Relaxed surfaces of SiLa4O2 (R-3m)

Miller indices refer to the conventional cell with roughly a = 3.9 Å, c = 37.9 Å. A slab's termination, or an adsorbate's site, needn't be the most stable one. Unless it was free, the lattice is the bulk crystal's, which may come from another functional.

A (0001) slab (4 La, 2 O and 1 Si atoms, net moment 2.8 μB), relaxed in r2SCAN:
7
Lattice="3.8125 0 0 -1.9062 3.3017 0 0 0 25.5208" pbc="T T F"
La 0 0 7.836
O 1.906 1.101 9.198
La 0 2.201 10.656
Si 0 0 12.76
La 1.906 1.101 14.864
O 0 2.201 16.323
La 0 0 17.685
